Relaxed surfaces of GaAlAs2 (P-4m2)

Miller indices refer to the conventional cell with roughly a = 4.0 Å, c = 5.6 Å. A slab's termination, or an adsorbate's site, needn't be the most stable one. Unless it was free, the lattice is the bulk crystal's, which may come from another functional.

A (100) slab (4 Al, 8 As and 4 Ga atoms), relaxed in r2SCAN+rVV10 with the first 8 atoms held:
16
Lattice="3.9698 0 0 0 5.6077 0 0 0 27.8342" pbc="T T F"
Ga 0 0 10.94
As 1.985 1.407 10.94
Al 1.985 2.804 12.925
As 0 4.201 12.925
Ga 0 0 14.91
As 1.985 1.407 14.91
Al 1.985 2.804 16.894
As 0 4.201 16.894
As 1.985 1.56 6.693
Ga 0 0.384 7.378
Al 1.985 2.748 8.855
As 0 4.168 8.95
As 1.985 1.382 18.899
Ga 0 5.554 18.977
Al 1.985 3.195 20.493
As 0 4.384 21.153

A (112) slab (7 Al, 14 As and 7 Ga atoms), relaxed in r2SCAN+rVV10:
28
Lattice="5.6141 0 0 0 7.935 0 0 0 25.8493" pbc="T T F"
As 4.096 1.984 6.648
As 4.121 5.94 6.659
Al 5.283 0.003 7.342
Ga 5.294 3.952 7.341
Ga 2.918 1.976 8.821
Al 2.919 5.947 8.804
As 1.496 3.962 8.931
As 1.493 7.928 8.917
As 4.271 1.977 10.897
Al 0.08 3.961 10.937
As 4.262 5.94 10.885
Ga 0.078 7.923 10.933
Al 2.896 1.972 12.925
As 1.483 3.957 12.927
Ga 2.901 5.94 12.925
As 1.483 7.923 12.923
Ga 0.078 3.957 14.917
Al 0.08 7.918 14.912
As 4.271 1.968 14.952
As 4.262 5.94 14.965
As 1.493 3.952 16.933
As 1.496 7.918 16.918
Ga 2.918 1.969 17.028
Al 2.919 5.933 17.046
Al 5.283 3.942 18.508
Ga 5.294 7.928 18.509
As 4.096 1.961 19.201
As 4.121 5.94 19.19

A (001) slab (6 Al, 12 As and 6 Ga atoms), relaxed in r2SCAN+rVV10:
24
Lattice="5.6141 0 0 0 5.6141 0 0 0 30.763" pbc="T T F"
Ga 0 0 8.037
As 1.607 1.607 8.156
As 4.007 4.007 8.156
Al 2.807 0 9.671
Al 0 2.807 9.671
As 4.213 1.401 11.112
As 1.401 4.213 11.112
Ga 0 0 12.539
Ga 2.807 2.807 12.531
As 1.405 1.405 13.96
As 4.209 4.209 13.96
Al 2.807 0 15.381
Al 0 2.807 15.381
As 4.212 1.402 16.803
As 1.402 4.212 16.803
Ga 0 0 18.232
Ga 2.807 2.807 18.224
As 1.406 1.406 19.651
As 4.208 4.208 19.651
Al 2.807 0 21.092
Al 0 2.807 21.092
As 4.414 1.2 22.607
As 1.2 4.414 22.607
Ga 2.807 2.807 22.726

A (113) slab (14 Al, 28 As and 14 Ga atoms), relaxed in r2SCAN+rVV10:
56
Lattice="5.6141 0 0 0 20.2348 0 0 0 24.8308" pbc="T T F"
As 4.001 1.794 6.987
Ga 4.774 19.719 7.623
As 3.885 5.849 7.713
As 2.179 11.369 7.662
As 1.619 15.864 7.778
Al 5.096 3.697 7.983
Al 2.749 13.738 8.252
Ga 3.082 17.853 8.395
Ga 4.994 7.716 8.739
As 1.385 19.679 8.77
Al 2.704 1.497 9.028
As 4.011 10.039 8.971
Al 0.322 11.582 9.367
As 1.348 3.508 9.506
As 4.603 13.608 9.757
Ga 2.694 5.519 9.861
Ga 0.383 15.645 9.925
As 1.26 7.502 10.38
As 4.415 17.448 10.443
Al 0.163 19.419 10.864
As 4.206 1.108 11.028
Al 2.743 9.396 11.002
Ga 5.538 3.091 11.458
As 1.429 11.328 11.497
Ga 3.026 13.236 11.715
As 4.124 5.096 11.875
As 1.603 15.185 12.01
Al 5.552 6.999 12.415
Al 3.037 17.116 12.415
As 1.603 19.047 12.821
As 4.124 8.901 12.955
Ga 3.026 0.761 13.116
As 1.429 2.669 13.334
Ga 5.538 10.906 13.373
Al 2.743 4.602 13.829
As 4.206 12.889 13.802
Al 0.163 14.813 13.966
As 4.415 16.784 14.388
As 1.26 6.496 14.451
Ga 0.383 18.586 14.906
Ga 2.694 8.478 14.97
As 4.603 0.389 15.074
As 1.348 10.489 15.325
Al 0.322 2.415 15.464
Al 2.704 12.5 15.803
As 4.011 3.958 15.86
Ga 4.994 6.282 16.091
As 1.385 14.553 16.061
Ga 3.082 16.378 16.436
Al 2.749 0.259 16.579
Al 5.096 10.3 16.848
As 3.885 8.148 17.118
As 1.619 18.368 17.053
As 2.179 2.628 17.169
Ga 4.774 14.513 17.208
As 4.001 12.203 17.844

A (100) slab (6 Al, 12 As and 6 Ga atoms), relaxed in r2SCAN+rVV10 with the first 8 atoms held:
24
Lattice="3.9698 0 0 0 5.6077 0 0 0 35.7737" pbc="T T F"
Ga 0 0 14.91
As 1.985 1.407 14.91
Al 1.985 2.804 16.894
As 0 4.201 16.894
Ga 0 0 18.879
As 1.985 1.407 18.879
Al 1.985 2.804 20.864
As 0 4.201 20.864
As 1.985 1.561 6.629
Ga 0 0.394 7.334
Al 1.985 2.764 8.779
As 0 4.179 8.908
As 1.985 1.42 10.857
Ga 0 5.601 10.918
Al 1.985 2.788 12.884
As 0 4.2 12.912
As 1.985 1.402 22.864
Ga 0 5.592 22.886
Al 1.985 2.792 24.865
As 0 4.216 24.911
As 1.985 1.391 26.887
Ga 0 5.569 26.987
Al 1.985 3.208 28.48
As 0 4.387 29.156

A (112) slab (10 Al, 20 As and 10 Ga atoms), relaxed in r2SCAN+rVV10 with the first 16 atoms held:
40
Lattice="5.6141 0 0 0 7.935 0 0 0 31.8006" pbc="T T F"
Al 2.807 1.972 12.925
As 1.404 3.953 12.921
Ga 2.807 5.94 12.925
As 1.404 7.927 12.928
As 4.211 1.967 14.905
Ga 0 3.954 14.908
As 4.211 5.941 14.912
Al 0 7.921 14.908
Ga 2.807 1.968 16.892
As 1.404 3.955 16.896
Al 2.807 5.935 16.892
As 1.404 7.916 16.889
As 4.211 1.969 18.879
Al 0 3.949 18.876
As 4.211 5.93 18.872
Ga 0 7.917 18.876
As 4.012 1.984 6.646
As 4.033 5.942 6.656
Al 5.197 0.003 7.34
Ga 5.208 3.954 7.339
Ga 2.835 1.974 8.821
Al 2.834 5.948 8.802
As 1.412 3.962 8.926
As 1.407 7.928 8.916
As 4.185 1.977 10.897
Al 5.61 3.962 10.932
As 4.175 5.941 10.885
Ga 5.607 7.923 10.935
Al 2.802 1.96 20.868
As 1.378 3.945 20.903
Ga 2.8 5.933 20.865
As 1.368 7.916 20.915
As 4.219 1.959 22.874
As 4.214 5.929 22.884
Ga 0.028 3.947 22.98
Al 0.027 7.908 22.998
Ga 2.401 1.968 24.462
Al 2.39 5.919 24.461
As 1.226 7.915 25.145
As 1.204 3.937 25.155
